Relaxed structures: CsBe2I5

One point defect at a time was put into CsBe2I5: Be vacancy; I vacancy (site 2 of 3); Cs vacancy. The perfect cell has 32 atoms. Its lattice was held, and the atoms relaxed.

CsBe2I5 (C2), relaxed in PBEsol:
{"group": "C2", "cell": {"a": 11.959, "b": 6.059, "c": 8.181, "beta": 99.09}, "sites": [["Be", "4c", 0.1649, 0.6807, 0.5879], ["Cs", "2a", 0, 0.9944, 0], ["I", "2b", 0, 0.9122, 0.5], ["I", "4c", 0.1641, 0.4993, 0.8407], ["I", "4c", 0.1786, 0.4407, 0.3569]]}

A neutral Be vacancy in CsBe2I5 (C2), 32-atom cell, relaxed in PBEsol:
31
Lattice="1.322 6.0589 -8.0737 1.322 -6.0589 -8.0737 -11.9587 0 -0.0427" pbc="T T T"
I -5.443 -0.14 -15.045
Be -5.753 1.119 -13.067
I -4.004 2.514 -12.388
Be 0.052 -1.754 -12.17
I -9.889 -0.503 -12.027
Be -7.988 -1.96 -11.494
I -1.839 -0.378 -11.543
I -6.189 -0.379 -11.148
I -0.094 -3.78 -11.012
I -0.337 3.089 -10.537
I -8.376 3.003 -9.656
I -8.319 -3.152 -9.514
I -2.24 -0.158 -8.764
Cs -4.755 2.979 -8.682
Cs -10.308 -0.144 -8.199
Cs 1.339 5.864 -8.226
Cs -4.709 -3.17 -8.002
I -6.727 0.05 -7.045
I -1.051 -3.532 -6.432
I -2.097 4.463 -6.288
I -9.005 -3.519 -5.471
I -2.939 -0.46 -5.352
I -8.949 2.708 -5.375
Be -7.113 1.112 -4.994
Be -1.176 -2.096 -4.575
I -11.199 -0.607 -4.414
I -5.242 2.532 -4.333
Be -9.375 -1.989 -3.653
Be -3.487 1.082 -3.552
I -7.613 -0.371 -3.183
I -4.028 0.067 -1.526

A neutral I vacancy (site 2 of 3) in CsBe2I5 (C2), 32-atom cell, spin-polarized, relaxed in PBEsol:
31
Lattice="1.322 6.0589 -8.0737 1.322 -6.0589 -8.0737 -11.9587 0 -0.0427" pbc="T T T"
I -5.516 -0.025 -14.9
I -1.687 -0.372 -13.246
Be -5.848 1.1 -12.868
Be 0.109 -1.931 -12.816
I -9.969 -0.537 -12.16
I -4 2.503 -12.176
Be -8.104 -1.929 -11.437
Be -2.178 1.087 -11.374
I -6.291 -0.357 -10.992
I -0.359 -3.364 -10.932
I -0.383 2.651 -10.937
I -8.453 -3.027 -9.396
I -8.447 3.026 -9.402
Cs -4.591 2.944 -8.219
Cs -4.676 -3.097 -8.051
Cs -10.614 -0.014 -8.144
Cs 1.313 6.021 -8.078
I -0.867 -2.997 -6.789
I -6.82 0.007 -6.831
I -0.861 3.007 -6.781
I -8.984 -3.396 -5.236
I -2.992 -0.351 -5.179
I -8.967 2.672 -5.227
Be -7.166 1.098 -4.783
Be -1.195 -1.934 -4.718
I -11.29 -0.524 -4.071
I -5.318 2.505 -4.067
Be -9.437 -1.935 -3.372
Be -3.471 1.11 -3.325
I -7.632 -0.364 -2.926
I -3.817 0.013 -1.282

A neutral Cs vacancy in CsBe2I5 (C2), 32-atom cell, spin-polarized, relaxed in PBEsol:
{"group": "C2", "cell": {"a": 16.362, "b": 12.118, "c": 11.959, "beta": 99.09}, "sites": [["Be", "4c", 0.2043, 0.4069, 0.3336], ["Be", "4c", 0.2046, 0.9079, 0.3366], ["Be", "4c", 0.2077, 0.6602, 0.8357], ["Be", "4c", 0.21, 0.1617, 0.8332], ["Cs", "2a", 0, 0.5089, 0], ["Cs", "2b", 0, 0.2521, 0.5], ["Cs", "2b", 0, 0.7472, 0.5], ["I", "4c", 0.0779, 0.4985, 0.3353], ["I", "4c", 0.0796, 0.9972, 0.3483], ["I", "4c", 0.0838, 0.7559, 0.8336], ["I", "4c", 0.0849, 0.257, 0.8278], ["I", "4c", 0.1742, 0.7815, 0.1782], ["I", "4c", 0.1745, 0.2766, 0.1787], ["I", "4c", 0.1805, 0.5286, 0.6794], ["I", "4c", 0.1807, 0.0276, 0.6794], ["I", "4c", 0.2476, 0.2912, 0.4995], ["I", "4c", 0.2494, 0.5459, 0.0016]]}
